Relaxed structures from a DFT study of an adatom of Cs on free-standing monolayer 2H-WS2

They can include metastable forms and reference structures, such as a clean host or a free molecule. Learned potentials proposed many of the starting structures, and made any amorphous part.

A slab (CsS72W36, charge +1), relaxed in r2SCAN+rVV10:
109
Lattice="19.0199 0 0 -9.5099 16.4717 0 0 0 19" pbc="T T F"
S 0 1.83 6.429
S 3.172 1.831 6.422
S 6.34 1.831 6.417
S 9.51 1.831 6.415
S 12.681 1.832 6.418
S 15.848 1.832 6.422
S -1.586 4.575 6.419
S 1.586 4.575 6.419
S 4.756 4.575 6.417
S 7.925 4.575 6.415
S 11.095 4.575 6.415
S 14.264 4.575 6.418
S -3.171 7.32 6.414
S 0 7.319 6.414
S 3.171 7.32 6.414
S 6.341 7.32 6.415
S 9.51 7.32 6.415
S 12.679 7.32 6.415
S -4.756 10.065 6.414
S -1.586 10.066 6.412
S 1.586 10.066 6.412
S 4.757 10.065 6.415
S 7.926 10.065 6.418
S 11.093 10.065 6.418
S -6.341 12.81 6.419
S -3.171 12.812 6.415
S 0.001 12.812 6.412
S 3.172 12.812 6.415
S 6.342 12.81 6.419
S 9.51 12.808 6.422
S -7.925 15.556 6.429
S -4.755 15.558 6.419
S -1.585 15.558 6.414
S 1.586 15.558 6.415
S 4.756 15.558 6.419
S 7.926 15.557 6.429
W 0 0 7.99
W 3.176 0.003 7.985
W 6.343 0.001 7.98
W 9.51 0.001 7.978
W 12.678 0.001 7.98
W 15.845 0.003 7.986
W 1.592 2.749 7.985
W 4.759 2.747 7.984
W 7.926 2.746 7.979
W 11.094 2.746 7.979
W 14.262 2.747 7.984
W 17.43 2.75 7.986
W -3.172 5.492 7.98
W 0 5.492 7.98
W 3.172 5.492 7.98
W 6.342 5.491 7.979
W 9.51 5.49 7.978
W 12.678 5.491 7.979
W -4.756 8.235 7.978
W -1.586 8.236 7.976
W 1.586 8.236 7.976
W 4.756 8.235 7.978
W 7.925 8.234 7.979
W 11.094 8.234 7.979
W -6.34 10.978 7.98
W -3.17 10.981 7.977
W 0 10.981 7.975
W 3.17 10.981 7.977
W 6.34 10.978 7.98
W 9.51 10.977 7.984
W -4.754 13.726 7.981
W -1.584 13.727 7.977
W 1.585 13.727 7.977
W 4.755 13.726 7.981
W 7.925 13.72 7.986
W 11.096 13.719 7.985
S 0.001 1.842 9.545
S 3.176 1.833 9.549
S 6.345 1.831 9.544
S 9.51 1.83 9.542
S 12.676 1.831 9.544
S 15.845 1.834 9.549
S -1.587 4.583 9.545
S 1.588 4.582 9.544
S 4.758 4.579 9.544
S 7.926 4.576 9.542
S 11.094 4.576 9.542
S 14.262 4.58 9.544
S -3.171 7.324 9.541
S 0 7.324 9.54
S 3.17 7.323 9.541
S 6.34 7.32 9.542
S 9.51 7.319 9.542
S 12.68 7.321 9.542
S -4.753 10.064 9.541
S -1.584 10.067 9.538
S 1.584 10.067 9.539
S 4.753 10.064 9.541
S 7.923 10.061 9.544
S 11.096 10.061 9.544
S -6.335 12.805 9.545
S -3.167 12.81 9.54
S 0.001 12.811 9.539
S 3.168 12.81 9.54
S 6.336 12.806 9.545
S 9.51 12.804 9.549
S -7.914 15.55 9.545
S -4.748 15.555 9.545
S -1.582 15.556 9.541
S 1.583 15.556 9.541
S 4.749 15.555 9.545
S 7.915 15.551 9.546
Cs -9.5 16.47 12.588

A slab (CsS72W36, net moment 1 μB), relaxed in r2SCAN+rVV10:
109
Lattice="19.0199 0 0 -9.5099 16.4717 0 0 0 19" pbc="T T F"
S 0.001 1.832 6.512
S 3.177 1.831 6.505
S 6.344 1.831 6.508
S 9.511 1.831 6.507
S 12.678 1.83 6.507
S 15.846 1.832 6.505
S -1.587 4.577 6.505
S 1.589 4.577 6.505
S 4.759 4.576 6.508
S 7.927 4.574 6.507
S 11.096 4.575 6.507
S 14.263 4.576 6.508
S -3.17 7.32 6.505
S 0.001 7.321 6.505
S 3.172 7.32 6.505
S 6.343 7.318 6.507
S 9.511 7.318 6.507
S 12.68 7.318 6.507
S -4.754 10.063 6.505
S -1.584 10.064 6.504
S 1.587 10.064 6.504
S 4.756 10.063 6.505
S 7.926 10.061 6.508
S 11.097 10.061 6.508
S -6.337 12.805 6.505
S -3.167 12.809 6.505
S 0.001 12.81 6.504
S 3.17 12.809 6.505
S 6.34 12.806 6.505
S 9.511 12.803 6.505
S -7.921 15.554 6.512
S -4.75 15.556 6.505
S -1.582 15.555 6.505
S 1.585 15.556 6.505
S 4.752 15.556 6.505
S 7.924 15.553 6.512
W 0.001 -0.002 8.068
W 3.182 0.004 8.065
W 6.345 -0.001 8.067
W 9.511 0 8.066
W 12.677 -0.001 8.067
W 15.841 0.004 8.065
W 1.596 2.749 8.065
W 4.76 2.746 8.069
W 7.928 2.745 8.068
W 11.094 2.745 8.068
W 14.262 2.746 8.069
W 17.426 2.75 8.065
W -3.171 5.492 8.067
W 0.001 5.491 8.065
W 3.174 5.492 8.067
W 6.344 5.49 8.068
W 9.511 5.489 8.069
W 12.679 5.49 8.068
W -4.755 8.234 8.067
W -1.584 8.235 8.065
W 1.587 8.235 8.065
W 4.757 8.234 8.067
W 7.927 8.232 8.068
W 11.096 8.232 8.068
W -6.337 10.976 8.067
W -3.168 10.979 8.065
W 0.001 10.98 8.065
W 3.171 10.979 8.065
W 6.339 10.976 8.067
W 9.512 10.975 8.069
W -4.752 13.724 8.065
W -1.583 13.725 8.065
W 1.585 13.725 8.065
W 4.755 13.723 8.065
W 7.926 13.713 8.065
W 11.096 13.713 8.065
S 0.001 1.847 9.615
S 3.176 1.831 9.629
S 6.346 1.829 9.628
S 9.511 1.829 9.629
S 12.677 1.828 9.628
S 15.847 1.831 9.629
S -1.586 4.579 9.626
S 1.589 4.58 9.625
S 4.758 4.578 9.628
S 7.927 4.574 9.63
S 11.096 4.575 9.63
S 14.264 4.578 9.628
S -3.168 7.322 9.627
S 0.001 7.322 9.625
S 3.171 7.321 9.627
S 6.342 7.319 9.629
S 9.511 7.319 9.63
S 12.681 7.319 9.629
S -4.752 10.064 9.627
S -1.583 10.064 9.625
S 1.586 10.065 9.625
S 4.754 10.064 9.627
S 7.924 10.06 9.628
S 11.099 10.061 9.628
S -6.335 12.804 9.625
S -3.166 12.809 9.625
S 0.001 12.81 9.625
S 3.169 12.808 9.625
S 6.338 12.805 9.626
S 9.511 12.805 9.629
S -7.908 15.547 9.615
S 7.911 15.546 9.615
S -4.748 15.555 9.626
S -1.582 15.553 9.627
S 1.585 15.554 9.627
S 4.75 15.555 9.625
Cs 0.001 0.002 12.496

A slab (CsS72W36, net moment 1 μB), relaxed in r2SCAN+rVV10:
109
Lattice="19.0199 0 0 -9.5099 16.4717 0 0 0 19" pbc="T T F"
S 0 1.833 6.508
S 3.177 1.833 6.501
S 6.344 1.832 6.505
S 9.51 1.831 6.503
S 12.678 1.831 6.504
S 15.846 1.835 6.5
S -1.588 4.579 6.501
S 1.588 4.579 6.502
S 4.758 4.577 6.504
S 7.926 4.575 6.504
S 11.094 4.576 6.504
S 14.261 4.578 6.504
S -3.171 7.323 6.503
S -0.001 7.323 6.502
S 3.171 7.321 6.502
S 6.341 7.319 6.504
S 9.509 7.319 6.504
S 12.678 7.32 6.504
S -4.755 10.065 6.502
S -1.585 10.066 6.502
S 1.585 10.066 6.502
S 4.754 10.065 6.502
S 7.925 10.061 6.504
S 11.095 10.062 6.504
S -6.338 12.805 6.502
S -3.168 12.811 6.503
S 0.001 12.812 6.502
S 3.17 12.811 6.501
S 6.34 12.807 6.5
S 9.51 12.804 6.501
S -7.921 15.555 6.508
S -4.751 15.557 6.502
S -1.583 15.556 6.502
S 1.585 15.557 6.501
S 4.752 15.558 6.501
S 7.924 15.555 6.507
W 0 0 8.063
W 3.181 0.006 8.061
W 6.344 -0.001 8.064
W 9.511 0 8.063
W 12.677 0 8.062
W 15.842 0.007 8.06
W 4.759 2.747 8.066
W 7.928 2.746 8.065
W 11.094 2.746 8.065
W 14.262 2.748 8.065
W 1.596 2.751 8.061
W 17.426 2.752 8.06
W -3.172 5.494 8.063
W -0.001 5.493 8.062
W 3.173 5.494 8.064
W 6.342 5.49 8.066
W 9.51 5.489 8.066
W 12.677 5.491 8.065
W -4.756 8.235 8.064
W -1.585 8.238 8.063
W 1.586 8.237 8.063
W 4.756 8.235 8.064
W 7.925 8.232 8.065
W 11.094 8.233 8.065
W -3.17 10.98 8.063
W 0 10.981 8.063
W 3.169 10.981 8.062
W 6.338 10.978 8.063
W 9.51 10.976 8.066
W 12.681 10.976 8.064
W -4.753 13.726 8.063
W -1.583 13.726 8.063
W 1.585 13.727 8.062
W 4.755 13.725 8.061
W 7.925 13.715 8.06
W 11.095 13.714 8.06
S 0 1.847 9.611
S 3.175 1.832 9.626
S 6.345 1.83 9.625
S 9.511 1.83 9.625
S 12.677 1.829 9.624
S 15.847 1.834 9.625
S -1.588 4.58 9.623
S 1.588 4.581 9.622
S 4.757 4.579 9.625
S 7.926 4.574 9.627
S 11.095 4.575 9.626
S 14.262 4.579 9.624
S -3.17 7.323 9.624
S -0.001 7.323 9.622
S 3.17 7.322 9.624
S 6.34 7.32 9.625
S 9.509 7.319 9.626
S 12.679 7.32 9.625
S -4.754 10.065 9.624
S -1.584 10.066 9.624
S 1.585 10.067 9.623
S 4.753 10.066 9.623
S 7.923 10.061 9.624
S 11.096 10.062 9.625
S -6.337 12.805 9.622
S -3.168 12.811 9.622
S 0.001 12.812 9.623
S 3.17 12.811 9.622
S 6.338 12.807 9.622
S 9.509 12.806 9.625
S -7.909 15.548 9.611
S 7.911 15.547 9.611
S -4.75 15.556 9.623
S -1.582 15.555 9.624
S 1.585 15.556 9.623
S 4.75 15.557 9.621
Cs 0.005 0.003 12.5

A slab (CsS72W36, charge +1), relaxed in HSE06:
109
Lattice="18.9535 0 0 -9.4768 16.4142 0 0 0 19" pbc="T T F"
S 0.001 1.824 6.386
S 3.163 1.825 6.384
S 6.321 1.824 6.386
S 9.477 1.823 6.386
S 12.634 1.824 6.385
S 15.791 1.825 6.383
S -1.581 4.562 6.382
S 1.582 4.561 6.382
S 4.741 4.56 6.383
S 7.899 4.559 6.385
S 11.056 4.559 6.385
S 14.213 4.56 6.384
S -3.159 7.297 6.385
S 0 7.297 6.385
S 3.16 7.297 6.384
S 6.319 7.295 6.384
S 9.477 7.294 6.385
S 12.636 7.295 6.385
S -4.737 10.031 6.387
S -1.579 10.032 6.388
S 1.579 10.032 6.388
S 4.738 10.03 6.386
S 7.898 10.029 6.385
S 11.057 10.029 6.386
S -6.316 12.764 6.387
S -3.157 12.766 6.389
S 0 12.767 6.39
S 3.158 12.766 6.388
S 6.317 12.764 6.385
S 9.478 12.762 6.385
S -7.895 15.501 6.389
S -4.735 15.502 6.387
S -1.578 15.501 6.389
S 1.578 15.502 6.388
S 4.736 15.502 6.385
S 7.896 15.501 6.388
W 0 0 7.942
W 3.165 0.003 7.943
W 6.32 0.001 7.946
W 9.477 0.001 7.947
W 12.634 0.001 7.945
W 15.79 0.002 7.942
W 1.585 2.739 7.94
W 4.742 2.737 7.944
W 7.899 2.736 7.945
W 11.056 2.736 7.944
W 14.212 2.737 7.943
W 17.37 2.739 7.94
W -3.161 5.473 7.942
W 0 5.472 7.941
W 3.161 5.473 7.941
W 6.32 5.472 7.943
W 9.477 5.471 7.944
W 12.635 5.472 7.943
W -4.739 8.207 7.945
W -1.58 8.207 7.945
W 1.58 8.207 7.944
W 4.739 8.206 7.943
W 7.898 8.205 7.944
W 11.056 8.205 7.944
W -6.317 10.94 7.946
W -3.159 10.942 7.947
W 0 10.943 7.948
W 3.159 10.942 7.946
W 6.318 10.94 7.944
W 9.477 10.939 7.945
W -4.737 13.678 7.946
W -1.579 13.679 7.948
W 1.579 13.679 7.947
W 4.738 13.678 7.944
W 7.897 13.672 7.943
W 11.057 13.672 7.944
S 0.001 1.832 9.495
S 3.163 1.827 9.501
S 6.321 1.826 9.503
S 9.477 1.825 9.504
S 12.634 1.825 9.502
S 15.791 1.827 9.5
S -1.581 4.563 9.498
S 1.582 4.563 9.498
S 4.74 4.562 9.5
S 7.898 4.56 9.502
S 11.056 4.56 9.502
S 14.214 4.562 9.501
S -3.159 7.295 9.502
S 0.001 7.295 9.501
S 3.16 7.295 9.501
S 6.318 7.294 9.501
S 9.477 7.294 9.502
S 12.635 7.294 9.502
S -4.738 10.029 9.504
S -1.579 10.029 9.505
S 1.58 10.029 9.504
S 4.739 10.029 9.502
S 7.896 10.027 9.502
S 11.057 10.027 9.503
S -6.316 12.762 9.503
S -3.158 12.766 9.506
S 0.001 12.766 9.506
S 3.159 12.766 9.504
S 6.316 12.763 9.501
S 9.477 12.761 9.502
S -7.891 15.499 9.497
S -4.734 15.503 9.503
S -1.578 15.503 9.505
S 1.579 15.503 9.504
S 4.735 15.502 9.501
S 7.891 15.499 9.497
Cs 0.001 0.004 12.618

A slab (CsS72W36, net moment 1 μB), relaxed in HSE06:
109
Lattice="18.9535 0 0 -9.4768 16.4142 0 0 0 19" pbc="T T F"
S 0 1.827 6.504
S 3.164 1.826 6.496
S 6.321 1.825 6.497
S 9.477 1.826 6.495
S 12.633 1.825 6.497
S 15.791 1.827 6.496
S -1.582 4.562 6.495
S 1.583 4.562 6.496
S 4.741 4.561 6.497
S 7.898 4.559 6.496
S 11.056 4.56 6.496
S 14.212 4.561 6.497
S -3.159 7.297 6.494
S 0 7.297 6.495
S 3.16 7.296 6.494
S 6.319 7.294 6.495
S 9.476 7.295 6.496
S 12.634 7.294 6.495
S -4.739 10.03 6.494
S -1.58 10.031 6.493
S 1.58 10.031 6.493
S 4.738 10.03 6.495
S 7.897 10.027 6.497
S 11.057 10.028 6.497
S -6.317 12.763 6.496
S -3.157 12.766 6.495
S 0 12.768 6.494
S 3.158 12.766 6.495
S 6.317 12.763 6.496
S 9.476 12.761 6.497
S -7.894 15.501 6.505
S -4.735 15.504 6.496
S -1.578 15.502 6.495
S 1.579 15.503 6.495
S 4.735 15.504 6.496
S 7.895 15.501 6.505
W -1.58 8.209 8.05
W 1.58 8.208 8.05
W 0 10.943 8.049
W 0 0 8.056
W 3.169 0.005 8.052
W 6.322 0 8.052
W 9.477 0.001 8.051
W 12.632 0 8.052
W 15.785 0.006 8.052
W 1.59 2.741 8.052
W 4.742 2.738 8.054
W 7.9 2.737 8.052
W 11.055 2.737 8.052
W 14.212 2.738 8.054
W 17.365 2.742 8.052
W -3.161 5.475 8.052
W -0.001 5.474 8.051
W 3.161 5.475 8.052
W 6.32 5.472 8.052
W 9.477 5.471 8.052
W 12.633 5.473 8.052
W -4.739 8.207 8.051
W 4.739 8.207 8.051
W 7.897 8.204 8.052
W 11.056 8.205 8.052
W -6.316 10.939 8.052
W -3.158 10.942 8.05
W 3.158 10.942 8.05
W 6.316 10.94 8.052
W 9.477 10.938 8.054
W -4.736 13.678 8.052
W -1.578 13.679 8.05
W 1.578 13.679 8.05
W 4.737 13.677 8.051
W 7.897 13.667 8.052
W 11.056 13.667 8.052
S 0 1.841 9.599
S 3.165 1.827 9.61
S 6.324 1.824 9.608
S 9.477 1.825 9.608
S 12.631 1.824 9.608
S 15.789 1.828 9.61
S -1.582 4.566 9.607
S 1.583 4.567 9.606
S 4.741 4.564 9.608
S 7.898 4.56 9.609
S 11.056 4.56 9.608
S 14.212 4.564 9.608
S -3.159 7.298 9.607
S 0 7.299 9.605
S 3.159 7.297 9.607
S 6.318 7.295 9.608
S 9.476 7.294 9.609
S 12.635 7.295 9.608
S -4.737 10.03 9.607
S -1.579 10.031 9.606
S 1.579 10.031 9.606
S 4.736 10.03 9.607
S 7.895 10.026 9.608
S 11.059 10.026 9.608
S -6.314 12.76 9.607
S -3.156 12.765 9.606
S 0 12.767 9.606
S 3.156 12.765 9.606
S 6.314 12.761 9.607
S 9.476 12.76 9.61
S -7.882 15.494 9.599
S -4.731 15.502 9.607
S -1.577 15.501 9.607
S 1.578 15.502 9.607
S 4.731 15.502 9.607
S 7.883 15.494 9.599
Cs 0.001 0.002 12.507

A slab (CsS72W36, charge -1), relaxed in r2SCAN+rVV10:
109
Lattice="19.0199 0 0 -9.5099 16.4717 0 0 0 19" pbc="T T F"
S 0.002 1.833 6.571
S 3.181 1.834 6.565
S 6.347 1.831 6.573
S 9.512 1.83 6.574
S 12.677 1.831 6.573
S 15.844 1.833 6.565
S -1.586 4.581 6.568
S 1.592 4.58 6.568
S 4.762 4.576 6.575
S 7.929 4.574 6.576
S 11.096 4.574 6.576
S 14.263 4.575 6.574
S -3.169 7.321 6.571
S 0.003 7.322 6.57
S 3.174 7.321 6.571
S 6.344 7.318 6.574
S 9.513 7.317 6.575
S 12.681 7.318 6.573
S -4.751 10.061 6.572
S -1.582 10.064 6.571
S 1.587 10.064 6.572
S 4.756 10.061 6.572
S 7.927 10.058 6.574
S 11.097 10.058 6.574
S -6.333 12.803 6.567
S -3.165 12.808 6.57
S 0.002 12.809 6.571
S 3.169 12.807 6.57
S 6.338 12.802 6.567
S 9.512 12.799 6.565
S -7.918 15.553 6.573
S -4.745 15.554 6.568
S -1.58 15.555 6.573
S 1.585 15.554 6.572
S 4.749 15.553 6.568
S 7.923 15.552 6.572
W 0.002 0 8.123
W 3.186 0.007 8.122
W 6.346 -0.001 8.13
W 9.513 0 8.131
W 12.677 -0.001 8.129
W 15.839 0.006 8.121
W 4.762 2.744 8.132
W 7.93 2.743 8.133
W 11.095 2.744 8.133
W 14.263 2.744 8.131
W 1.6 2.75 8.121
W 17.424 2.75 8.121
W -3.17 5.492 8.129
W 0.003 5.494 8.127
W 3.175 5.493 8.129
W 6.345 5.491 8.133
W 9.513 5.489 8.134
W 12.681 5.491 8.133
W -4.754 8.232 8.131
W -1.582 8.234 8.129
W 1.587 8.234 8.129
W 4.758 8.233 8.131
W 7.928 8.23 8.133
W 11.098 8.23 8.133
W -6.336 10.975 8.129
W -3.166 10.979 8.129
W 0.003 10.98 8.13
W 3.172 10.979 8.129
W 6.34 10.976 8.129
W 9.513 10.975 8.131
W -4.75 13.722 8.127
W -1.581 13.723 8.129
W 1.586 13.722 8.129
W 4.754 13.721 8.127
W 7.927 13.708 8.121
W 11.098 13.708 8.122
S 0.002 1.85 9.665
S 3.176 1.831 9.687
S 6.346 1.828 9.69
S 9.512 1.828 9.692
S 12.679 1.828 9.689
S 15.849 1.83 9.686
S -1.584 4.579 9.683
S 1.59 4.578 9.683
S 4.759 4.576 9.688
S 7.928 4.573 9.692
S 11.097 4.574 9.691
S 14.266 4.575 9.689
S -3.167 7.32 9.688
S 0.003 7.32 9.687
S 3.172 7.321 9.689
S 6.342 7.319 9.691
S 9.513 7.318 9.693
S 12.683 7.319 9.692
S -4.75 10.063 9.688
S -1.582 10.064 9.688
S 1.587 10.064 9.687
S 4.756 10.063 9.688
S 7.926 10.061 9.688
S 11.099 10.061 9.689
S -6.334 12.805 9.684
S -3.166 12.809 9.687
S 0.002 12.809 9.688
S 3.171 12.808 9.687
S 6.339 12.805 9.684
S 9.512 12.805 9.686
S -7.904 15.544 9.664
S 7.909 15.544 9.663
S -4.747 15.554 9.683
S -1.581 15.553 9.687
S 1.586 15.553 9.688
S 4.752 15.553 9.682
Cs -9.506 16.467 12.435

A slab (CsS72W36, charge -1), relaxed in r2SCAN+rVV10:
109
Lattice="19.0199 0 0 -9.5099 16.4717 0 0 0 19" pbc="T T F"
S 0.002 1.835 6.569
S 3.177 1.836 6.567
S 6.346 1.829 6.57
S 9.513 1.828 6.571
S 12.679 1.829 6.57
S 15.848 1.836 6.567
S -1.583 4.577 6.573
S 1.588 4.577 6.573
S 4.758 4.576 6.571
S 7.928 4.572 6.57
S 11.097 4.572 6.571
S 14.267 4.576 6.571
S -3.166 7.318 6.574
S 0.003 7.319 6.575
S 3.171 7.319 6.574
S 6.34 7.316 6.572
S 9.513 7.314 6.57
S 12.685 7.315 6.572
S -4.75 10.061 6.573
S -1.581 10.062 6.574
S 1.586 10.062 6.575
S 4.755 10.061 6.573
S 7.922 10.055 6.567
S 11.102 10.055 6.566
S -6.331 12.804 6.569
S -3.164 12.807 6.574
S 0.003 12.807 6.574
S 3.169 12.807 6.574
S 6.336 12.804 6.569
S 9.512 12.802 6.569
S -7.917 15.557 6.568
S -4.742 15.553 6.566
S -1.579 15.553 6.571
S 1.584 15.553 6.571
S 4.747 15.553 6.566
S 7.921 15.557 6.567
W 0.002 0.006 8.119
W 3.189 0.006 8.119
W 6.347 -0.001 8.128
W 12.677 -0.001 8.128
W 15.836 0.006 8.119
W -1.585 2.746 8.129
W 1.59 2.746 8.129
W 4.762 2.746 8.128
W 7.929 2.743 8.129
W 11.097 2.743 8.129
W 14.263 2.746 8.128
W -3.169 5.489 8.131
W 0.003 5.489 8.132
W 3.173 5.49 8.131
W 6.344 5.487 8.13
W 9.513 5.486 8.129
W 12.681 5.487 8.13
W -4.751 8.231 8.131
W -1.583 8.233 8.133
W 1.588 8.233 8.133
W 4.756 8.231 8.132
W 7.927 8.228 8.129
W 11.098 8.228 8.128
W -6.337 10.974 8.129
W -3.166 10.977 8.132
W 0.002 10.978 8.133
W 3.171 10.977 8.133
W 6.341 10.974 8.129
W 9.513 10.959 8.12
W -7.914 13.719 8.119
W -4.749 13.725 8.128
W -1.58 13.723 8.131
W 1.585 13.724 8.131
W 4.754 13.725 8.129
W 7.918 13.72 8.119
W 0.003 16.47 8.13
S 0.003 1.83 9.685
S 3.178 1.831 9.683
S 6.346 1.829 9.687
S 9.513 1.828 9.688
S 12.68 1.829 9.687
S 15.846 1.832 9.683
S -1.584 4.574 9.688
S 1.589 4.574 9.689
S 4.759 4.574 9.688
S 7.928 4.572 9.689
S 11.097 4.572 9.688
S 14.266 4.574 9.689
S -3.168 7.318 9.691
S 0.002 7.318 9.691
S 3.173 7.318 9.691
S 6.342 7.315 9.688
S 9.513 7.314 9.687
S 12.683 7.316 9.688
S -4.752 10.061 9.688
S -1.582 10.063 9.692
S 1.587 10.063 9.691
S 4.757 10.061 9.689
S 7.927 10.056 9.684
S 11.098 10.056 9.685
S -6.334 12.807 9.685
S -3.166 12.809 9.687
S 0.003 12.808 9.69
S 3.171 12.809 9.688
S 6.339 12.807 9.685
S 9.512 12.789 9.662
S -7.905 15.563 9.661
S -4.745 15.556 9.684
S -1.581 15.555 9.688
S 1.585 15.555 9.689
S 4.751 15.557 9.684
S 7.91 15.564 9.661
Cs 9.505 14.653 12.434

A slab (CsS72W36, charge -2, net moment 1 μB), relaxed in r2SCAN+rVV10:
109
Lattice="19.0199 0 0 -9.5099 16.4717 0 0 0 19" pbc="T T F"
S 0.003 1.829 6.5
S 3.178 1.83 6.493
S 6.345 1.83 6.495
S 9.513 1.828 6.493
S 12.681 1.83 6.495
S 15.848 1.83 6.493
S -1.584 4.575 6.493
S 1.59 4.576 6.494
S 4.761 4.573 6.495
S 7.929 4.573 6.495
S 11.098 4.573 6.494
S 14.265 4.573 6.495
S -3.168 7.319 6.493
S 0.003 7.319 6.492
S 3.174 7.319 6.493
S 6.344 7.317 6.493
S 9.513 7.317 6.494
S 12.683 7.317 6.493
S -4.752 10.062 6.493
S -1.582 10.063 6.491
S 1.589 10.063 6.491
S 4.758 10.062 6.493
S 7.929 10.06 6.495
S 11.097 10.061 6.495
S -6.335 12.806 6.493
S -3.166 12.808 6.492
S 0.003 12.809 6.492
S 3.173 12.808 6.492
S 6.342 12.805 6.493
S 9.513 12.803 6.493
S -7.92 15.554 6.5
S -4.749 15.555 6.494
S -1.58 15.554 6.493
S 1.587 15.555 6.493
S 4.755 15.554 6.493
S 7.927 15.553 6.5
W -1.581 8.233 8.049
W 1.588 8.233 8.049
W -3.166 10.979 8.049
W 0.003 10.979 8.048
W 3.173 10.979 8.049
W -1.582 13.723 8.049
W 1.588 13.723 8.049
W 3.182 0.004 8.051
W 6.347 -0.001 8.051
W 9.513 -0.001 8.051
W 12.68 -0.002 8.051
W 15.845 0.004 8.05
W 1.598 2.747 8.05
W 4.761 2.743 8.054
W 7.931 2.743 8.052
W 11.096 2.743 8.052
W 14.266 2.744 8.053
W 17.429 2.747 8.05
W -3.169 5.49 8.051
W 0.003 5.491 8.05
W 3.176 5.49 8.051
W 6.345 5.49 8.052
W 9.513 5.488 8.052
W 12.681 5.49 8.052
W -4.753 8.232 8.05
W 4.76 8.232 8.051
W 7.928 8.23 8.052
W 11.099 8.23 8.052
W -6.336 10.975 8.051
W 6.342 10.975 8.051
W 9.513 10.976 8.053
W -4.749 13.722 8.05
W 4.756 13.722 8.05
W 7.929 13.712 8.05
W 11.097 13.713 8.05
W -9.507 16.47 8.054
S 0.003 1.843 9.6
S 3.178 1.83 9.613
S 6.347 1.828 9.61
S 9.513 1.827 9.61
S 12.68 1.828 9.609
S 15.849 1.83 9.612
S -1.584 4.578 9.607
S 1.59 4.578 9.607
S 4.761 4.575 9.61
S 7.929 4.573 9.61
S 11.098 4.574 9.61
S 14.265 4.576 9.609
S -3.167 7.32 9.607
S 0.003 7.32 9.607
S 3.173 7.32 9.608
S 6.343 7.318 9.61
S 9.513 7.317 9.61
S 12.684 7.318 9.61
S -4.75 10.062 9.607
S -1.581 10.064 9.606
S 1.588 10.064 9.606
S 4.756 10.062 9.607
S 7.927 10.059 9.609
S 11.099 10.06 9.609
S -6.333 12.804 9.607
S -3.165 12.808 9.607
S 0.003 12.808 9.606
S 3.172 12.807 9.607
S 6.339 12.804 9.607
S 9.513 12.803 9.612
S -7.908 15.546 9.6
S 7.915 15.546 9.6
S -4.746 15.553 9.607
S -1.579 15.553 9.608
S 1.586 15.553 9.607
S 4.753 15.553 9.607
Cs 0 0.006 12.509

A slab (CsS72W36, charge +1), relaxed in HSE06:
109
Lattice="18.9535 0 0 -9.4768 16.4142 0 0 0 19" pbc="T T F"
S 0.001 1.824 6.402
S 3.161 1.824 6.395
S 6.318 1.825 6.389
S 9.478 1.825 6.387
S 12.637 1.825 6.389
S 15.794 1.825 6.395
S -1.58 4.559 6.392
S 1.581 4.558 6.392
S 4.74 4.558 6.389
S 7.898 4.559 6.386
S 11.056 4.56 6.386
S 14.215 4.559 6.389
S -3.16 7.295 6.387
S 0 7.294 6.387
S 3.16 7.294 6.387
S 6.319 7.294 6.386
S 9.477 7.295 6.386
S 12.635 7.295 6.387
S -4.74 10.031 6.387
S -1.58 10.031 6.385
S 1.58 10.031 6.385
S 4.74 10.03 6.387
S 7.898 10.03 6.389
S 11.055 10.031 6.389
S -6.319 12.766 6.392
S -3.16 12.768 6.387
S 0 12.768 6.385
S 3.161 12.768 6.387
S 6.32 12.766 6.392
S 9.477 12.765 6.395
S -7.897 15.502 6.402
S -4.739 15.504 6.392
S -1.579 15.504 6.387
S 1.581 15.504 6.387
S 4.74 15.504 6.392
S 7.898 15.502 6.402
W 6.32 0.001 7.948
W 9.477 0.001 7.945
W 12.634 0.001 7.948
W 7.899 2.737 7.946
W 11.056 2.737 7.946
W -3.161 5.473 7.948
W 0 5.473 7.949
W 3.161 5.473 7.948
W 6.32 5.472 7.946
W 9.477 5.471 7.945
W 12.635 5.472 7.946
W -4.739 8.207 7.945
W -1.58 8.208 7.944
W 1.58 8.207 7.944
W 4.739 8.206 7.945
W 7.898 8.205 7.946
W 11.056 8.206 7.946
W -6.318 10.94 7.948
W -3.159 10.943 7.944
W 0 10.943 7.943
W 3.159 10.943 7.944
W 6.318 10.94 7.948
W -4.737 13.678 7.949
W -1.579 13.679 7.944
W 1.579 13.679 7.944
W 4.738 13.678 7.949
W 0 0 7.958
W 3.165 0.003 7.955
W 15.79 0.003 7.955
W 1.585 2.739 7.955
W 4.742 2.737 7.951
W 14.212 2.738 7.951
W 17.37 2.74 7.954
W 9.477 10.939 7.951
W 7.897 13.672 7.955
W 11.057 13.672 7.955
S 0.001 1.834 9.511
S 3.166 1.828 9.512
S 6.324 1.825 9.507
S 9.477 1.824 9.504
S 12.631 1.825 9.507
S 15.789 1.828 9.512
S -1.582 4.568 9.508
S 1.582 4.567 9.508
S 4.742 4.563 9.507
S 7.899 4.56 9.504
S 11.055 4.56 9.504
S 14.212 4.564 9.507
S -3.159 7.298 9.504
S 0 7.299 9.504
S 3.16 7.298 9.504
S 6.318 7.295 9.504
S 9.477 7.293 9.504
S 12.636 7.295 9.504
S -4.736 10.029 9.504
S -1.579 10.032 9.502
S 1.579 10.031 9.502
S 4.736 10.029 9.504
S 7.895 10.025 9.507
S 11.058 10.026 9.507
S -6.312 12.76 9.508
S -3.155 12.765 9.504
S 0 12.766 9.502
S 3.156 12.765 9.504
S 6.313 12.76 9.508
S 9.477 12.759 9.512
S -7.888 15.497 9.511
S -4.73 15.501 9.508
S -1.576 15.502 9.504
S 1.577 15.502 9.504
S 4.731 15.501 9.508
S 7.889 15.497 9.511
Cs 0.001 0.001 12.615
